Relaxed structures from a DFT study of these cases:
- bis(ethylcyclopentadienyl)ruthenium adsorbed on a full inhibitor layer of butylamine (bound by BuNH2 → C4H11N*; 1.7 per nm²) on amorphous Si3N4 with 4.3 NH2 and 4.3 NH per nm²
- the reaction N-H* + Ru(EtCp)2 → N-Ru(EtCp)* + EtCpH (Ru(EtCp)2 = bis(ethylcyclopentadienyl)ruthenium) at a full inhibitor layer of butylamine (bound by BuNH2 → C4H11N*; 1.7 per nm²) on amorphous Si3N4 with 4.3 NH2 and 4.3 NH per nm²
- the reaction [C4H10N]H* + Ru(EtCp)2 → [C4H10N]Ru(EtCp)* + EtCpH (Ru(EtCp)2 = bis(ethylcyclopentadienyl)ruthenium) at a full inhibitor layer of butylamine (bound by BuNH2 → C4H11N*; 1.7 per nm²) on amorphous Si3N4 with 4.3 NH2 and 4.3 NH per nm²
- bis(ethylcyclopentadienyl)ruthenium adsorbed on a full inhibitor layer of butylamine (bound by BuNH2 → C4H11N*; 1.7 per nm²), less one molecule per cell, on amorphous Si3N4 with 4.3 NH2 and 4.3 NH per nm²
- the reaction N-H* + Ru(EtCp)2 → N-Ru(EtCp)* + EtCpH (Ru(EtCp)2 = bis(ethylcyclopentadienyl)ruthenium) at a full inhibitor layer of butylamine (bound by BuNH2 → C4H11N*; 1.7 per nm²), less one molecule per cell, on amorphous Si3N4 with 4.3 NH2 and 4.3 NH per nm²
- the reaction [C4H10N]H* + Ru(EtCp)2 → [C4H10N]Ru(EtCp)* + EtCpH (Ru(EtCp)2 = bis(ethylcyclopentadienyl)ruthenium) at a full inhibitor layer of butylamine (bound by BuNH2 → C4H11N*; 1.7 per nm²), less one molecule per cell, on amorphous Si3N4 with 4.3 NH2 and 4.3 NH per nm²

They can include metastable forms and reference structures, such as a clean host or a free molecule. Learned potentials proposed many of the starting structures, and made any amorphous part.

A slab (C4H39N47Si31), relaxed in r2SCAN+rVV10 with the first 39 atoms held:
121
Lattice="10.7284 0 0 0.5929 10.8538 0 0 0 25" pbc="T T F"
H 2.188 4.547 6
H 5.754 2.33 6.18
H 10.494 4.261 6.169
H 3.997 7.335 6.398
H 6.981 8.052 6.418
H 3.483 2.948 6.589
H 6.258 10.457 6.727
H 5.228 4.859 6.786
Si 1.007 4.577 6.898
H 1.956 8.568 7.009
H 10.335 1.802 7.179
N 3.734 6.919 7.282
Si 5.192 1.868 7.478
N 3.711 2.662 7.536
N 8.811 6.255 7.483
H 2.967 10.382 7.474
N 5.474 0.144 7.553
H 8.732 0.884 7.606
H 11.187 8.916 7.608
N 0.959 6.191 7.706
Si 7.428 7.49 7.714
N 8.138 0.096 7.828
Si 4.791 5.75 7.882
Si 2.231 7.385 7.867
N 10.335 8.554 8.019
N 1.193 3.546 8.275
Si 10.277 6.88 8.401
N 3.258 10.443 8.433
Si 10.619 2.415 8.501
N 6.178 6.616 8.522
Si 6.697 0.455 8.707
N 6.376 2.136 8.839
Si 2.889 3.427 8.774
Si 9.291 9.658 8.783
Si 8.696 4.95 8.914
N 7.897 8.588 8.904
N 9.094 3.269 8.985
N 3.942 4.813 9.137
N 2.371 7.853 9.543
Si 2.195 0.78 9.61
N 0.477 1.084 9.578
Si 3.497 9.247 9.627
Si 7.548 2.991 9.773
N 9.808 5.951 9.776
N 7.279 4.707 9.929
N 3.055 2.229 10.01
N 5.025 8.677 10.046
Si 6.715 8.971 10.109
Si 6.474 6.227 10.231
N 7.019 10.67 10.29
N 9.586 10.433 10.399
N 3.263 10.517 10.82
Si 3.952 5.049 10.85
Si 10.526 0.096 10.964
Si 1.942 7.03 11.115
N 8.082 2.143 11.198
N 5.054 6.251 11.232
N 7.073 7.647 11.185
Si 7.732 0.404 11.257
N 2.327 5.296 11.295
Si 10.013 5.669 11.433
Si 4.723 7.902 11.626
Si 3.612 2.381 11.665
N 4.572 3.744 11.738
N 10.55 4.032 11.74
H 5.574 3.68 11.841
N 11.092 6.947 11.814
N 0.844 9.512 11.773
N 3.045 7.948 12.134
Si 9.535 2.656 12.165
N 10.53 1.235 12.303
Si 4.137 10.572 12.289
N 4.513 1.108 12.407
Si 1.435 4.21 12.386
N 8.624 5.822 12.404
N 2.188 2.645 12.607
Si 7.902 7.349 12.706
Si 10.551 8.378 12.682
N 5.149 9.219 12.704
H 6.134 9.466 12.657
N 7.259 0.217 12.914
Si 2.063 9.19 12.947
H 8.42 5.063 13.039
N 8.969 8.564 13.094
Si 1.266 1.333 13.308
H 8.196 10.132 13.258
Si 5.887 1.076 13.438
N 2.81 10.684 13.412
N 8.961 3.076 13.762
H 6.022 6.482 13.9
N 1.313 4.83 14.005
N 6.766 7.16 14.012
N 0.993 8.406 14.033
H 7.039 3.028 14.076
H 5.378 3.253 14.058
H 1.072 5.816 14.078
N 6.126 2.58 14.166
H 9.634 3.671 14.237
H 8.826 2.249 14.335
H 5.473 9.978 14.446
H 2.16 4.683 14.542
N 0.98 1.783 14.938
H 7.221 7.001 14.902
H 0.717 8.846 14.898
N 5.898 10.833 14.86
H 0.778 2.762 15.102
H 4.549 0.463 15.347
H 7.699 9.853 15.258
H 0.424 1.186 15.531
C 6.951 10.409 15.828
H 6.824 0.458 16.229
H 5.845 8.695 16.453
C 6.374 9.532 16.922
H 8.201 8.455 17.24
H 5.635 10.094 17.506
C 7.464 8.996 17.843
H 7.999 9.834 18.301
H 6.397 7.224 18.489
C 6.91 8.082 18.927
H 7.703 7.704 19.573
H 6.191 8.611 19.556

A slab (C18H57N47RuSi31), relaxed in r2SCAN+rVV10 with the first 39 atoms held:
154
Lattice="10.7284 0 0 0.5929 10.8538 0 0 0 27.5" pbc="T T F"
H 2.188 4.547 6
H 5.754 2.33 6.18
H 10.494 4.261 6.169
H 3.997 7.335 6.398
H 6.981 8.052 6.417
H 3.483 2.948 6.589
H 6.258 10.457 6.727
H 5.228 4.859 6.786
Si 1.007 4.577 6.898
H 1.956 8.568 7.009
H 10.335 1.802 7.178
N 3.734 6.919 7.282
Si 5.192 1.868 7.478
N 3.711 2.662 7.536
N 8.811 6.255 7.483
H 2.967 10.382 7.474
N 5.474 0.144 7.553
H 8.732 0.884 7.605
H 11.187 8.916 7.608
N 0.959 6.191 7.706
Si 7.428 7.49 7.714
N 8.138 0.096 7.828
Si 4.791 5.75 7.882
Si 2.231 7.385 7.867
N 10.335 8.554 8.019
N 1.193 3.546 8.275
Si 10.277 6.88 8.401
N 3.258 10.443 8.433
Si 10.619 2.415 8.501
N 6.178 6.616 8.522
Si 6.697 0.455 8.707
N 6.376 2.136 8.839
Si 2.889 3.427 8.774
Si 9.291 9.658 8.783
Si 8.696 4.95 8.914
N 7.897 8.588 8.904
N 9.094 3.269 8.985
N 3.942 4.813 9.137
N 2.371 7.853 9.543
Si 2.186 0.78 9.61
N 0.471 1.08 9.566
Si 3.491 9.252 9.632
Si 7.549 2.985 9.764
N 9.825 5.939 9.775
N 7.281 4.707 9.936
N 3.047 2.229 10.007
N 5.018 8.683 10.051
Si 6.709 8.971 10.104
Si 6.472 6.231 10.23
N 7.023 10.665 10.285
N 9.6 10.405 10.403
N 3.236 10.515 10.828
Si 3.957 5.054 10.851
Si 10.543 0.084 10.971
Si 1.948 7.046 11.13
Si 7.741 0.38 11.25
N 8.097 2.109 11.153
N 5.052 6.26 11.236
N 7.072 7.651 11.178
N 2.339 5.307 11.329
Si 10.026 5.664 11.436
Si 4.721 7.916 11.639
Si 3.61 2.382 11.657
N 4.578 3.743 11.724
H 5.581 3.656 11.792
N 10.564 4.035 11.786
N 11.102 6.936 11.84
N 0.848 9.504 11.796
Si 9.549 2.619 12.113
N 3.043 7.959 12.159
N 10.563 1.232 12.28
Si 4.106 10.587 12.304
N 4.507 1.106 12.38
Si 1.453 4.194 12.389
N 8.634 5.818 12.392
N 2.207 2.658 12.611
H 6.119 9.499 12.645
Si 7.909 7.346 12.688
Si 10.563 8.37 12.697
N 5.138 9.238 12.71
N 7.244 0.2 12.906
H 8.294 4.988 12.859
Si 2.063 9.218 12.981
N 8.983 8.541 13.096
H 8.176 10.131 13.276
Si 5.882 1.091 13.408
Si 1.231 1.424 13.405
N 2.796 10.725 13.453
N 8.868 2.948 13.662
H 6.037 6.455 13.829
H 7.104 3.057 13.886
H 5.425 3.297 13.941
N 6.179 2.629 14.007
N 6.763 7.144 13.97
H 8.625 2.038 14.052
N 1.504 4.872 14.058
H 1.242 5.862 14.06
N 0.999 8.407 14.069
H 9.627 3.277 14.255
H 2.494 4.866 14.293
H 4.447 5.227 14.443
H 5.57 9.99 14.473
H 9.131 5.482 14.641
N 5.174 0.082 14.855
N 0.794 2.064 14.905
H 7.181 6.992 14.879
H 0.691 8.948 14.869
H 4.237 0.467 15.02
H 7.821 9.347 15.303
H 0.21 1.43 15.444
H 4.723 7.467 15.411
C 4.563 5.311 15.536
H 7.959 0.047 15.624
C 9.482 5.2 15.622
H 5.631 5.163 15.722
H 3.086 6.902 15.723
H 4.961 2.47 15.809
Ru 0.642 4.027 15.963
C 4.14 6.721 15.952
C 7.842 10.168 16.027
H 8.355 3.337 16.051
H 10.977 6.817 16.085
C 3.789 4.21 16.212
C 6.472 10.797 16.165
C 4.09 2.899 16.271
H 2.589 1.341 16.41
C 9.081 4.07 16.37
C 10.475 5.91 16.385
H 9.894 8.481 16.461
H 5.945 0.931 16.62
H 5.833 10.177 16.8
C 2.538 4.45 16.935
C 3.048 2.131 17.024
H 4.286 6.873 17.024
H 10.443 10.051 17.048
C 9.791 9.203 17.27
C 2.05 3.199 17.41
C 8.341 9.643 17.367
H 8.887 1.429 17.507
H 2.418 5.394 17.452
C 9.805 4.033 17.592
C 10.646 5.194 17.604
H 7.714 8.796 17.67
H 10.619 1.379 17.833
H 3.46 1.653 17.924
H 8.222 10.407 18.143
H 10.145 8.735 18.19
C 9.646 1.615 18.27
H 1.542 3.099 18.363
H 0.572 5.467 18.421
C 9.617 3.069 18.718
H 9.459 0.934 19.101
H 8.663 3.287 19.212
H 10.39 3.244 19.472

A slab (C11H47N47RuSi31), relaxed in r2SCAN+rVV10 with the first 39 atoms held:
137
Lattice="10.7284 0 0 0.5929 10.8538 0 0 0 27.5" pbc="T T F"
H 2.188 4.547 6
H 5.754 2.33 6.18
H 10.494 4.261 6.169
H 3.997 7.335 6.398
H 6.981 8.052 6.417
H 3.483 2.948 6.589
H 6.258 10.457 6.727
H 5.228 4.859 6.786
Si 1.007 4.577 6.898
H 1.956 8.568 7.009
H 10.335 1.802 7.178
N 3.734 6.919 7.282
Si 5.192 1.868 7.478
N 3.711 2.662 7.536
N 8.811 6.255 7.483
H 2.967 10.382 7.474
N 5.474 0.144 7.553
H 8.732 0.884 7.605
H 11.187 8.916 7.608
N 0.959 6.191 7.706
Si 7.428 7.49 7.714
N 8.138 0.096 7.828
Si 4.791 5.75 7.882
Si 2.231 7.385 7.867
N 10.335 8.554 8.019
N 1.193 3.546 8.275
Si 10.277 6.88 8.401
N 3.258 10.443 8.433
Si 10.619 2.415 8.501
N 6.178 6.616 8.522
Si 6.697 0.455 8.707
N 6.376 2.136 8.839
Si 2.889 3.427 8.774
Si 9.291 9.658 8.783
Si 8.696 4.95 8.914
N 7.897 8.588 8.904
N 9.094 3.269 8.985
N 3.942 4.813 9.137
N 2.371 7.853 9.543
Si 2.192 0.778 9.611
N 0.477 1.09 9.584
Si 3.496 9.249 9.628
Si 7.546 2.99 9.773
N 9.811 5.948 9.782
N 7.281 4.708 9.931
N 3.069 2.22 9.993
N 5.022 8.672 10.039
Si 6.711 8.971 10.108
Si 6.476 6.229 10.234
N 7.014 10.668 10.288
N 9.582 10.431 10.404
Si 3.956 5.052 10.845
N 3.258 10.515 10.823
Si 10.518 0.106 10.976
Si 1.939 7.04 11.113
N 8.071 2.135 11.19
N 5.053 6.254 11.236
N 7.072 7.651 11.188
Si 7.721 0.398 11.263
N 2.323 5.299 11.277
Si 10.002 5.682 11.449
Si 3.624 2.371 11.642
Si 4.72 7.908 11.625
N 4.57 3.744 11.731
N 10.532 4.045 11.792
N 11.094 6.95 11.825
N 0.845 9.523 11.786
H 5.568 3.698 11.874
N 3.041 7.948 12.14
Si 9.504 2.652 12.181
N 10.514 1.247 12.309
Si 1.445 4.18 12.322
Si 4.13 10.571 12.294
N 4.511 1.105 12.397
N 8.614 5.835 12.417
N 2.184 2.633 12.545
Si 7.9 7.368 12.714
Si 10.556 8.385 12.691
N 5.145 9.223 12.697
H 6.127 9.479 12.652
N 7.232 0.222 12.922
Si 2.065 9.202 12.96
H 8.415 5.073 13.053
N 8.976 8.574 13.094
Si 1.253 1.37 13.328
H 8.182 10.158 13.296
N 2.81 10.7 13.427
Si 5.861 1.079 13.454
N 8.838 3.052 13.739
H 6.008 6.549 13.935
N 1.527 4.831 13.976
H 1.194 5.797 14.042
N 6.771 7.208 14.031
N 0.999 8.403 14.048
H 6.967 3.062 14.073
H 5.295 3.232 14.093
H 8.663 2.187 14.244
N 6.068 2.587 14.184
H 2.517 4.884 14.213
H 9.52 3.551 14.321
H 5.817 9.871 14.599
N 5.232 0.006 14.895
N 0.924 1.928 14.895
H 7.228 7.051 14.92
H 0.71 8.891 14.885
H 4.236 0.229 15.005
H 7.927 0.36 15.452
H 0.603 1.186 15.511
Ru 0.72 3.755 15.724
H 8.03 9.557 15.695
H 10.016 6.245 16.09
C 7.968 10.56 16.135
C 5.928 0.15 16.213
H 5.852 1.2 16.498
H 8.734 3.919 16.596
C 10.418 5.404 16.64
H 10.66 10.768 16.733
C 9.749 4.153 16.891
H 5.971 10.402 16.941
H 10.164 9.102 17.044
H 1.771 6.061 17.136
H 2.662 1.743 17.151
C 1 5.305 17.185
C 10.096 10.127 17.416
C 8.644 10.579 17.5
C 10.627 3.297 17.636
C 1.153 3.989 17.762
H 8 0.738 17.916
H 10.395 2.309 18.008
H 3.249 4.038 18.019
C 2.629 1.981 18.218
H 8.095 9.932 18.192
C 2.397 3.476 18.414
H 10.586 10.162 18.391
H 1.825 1.392 18.664
H 3.565 1.668 18.685
H 2.351 3.703 19.487
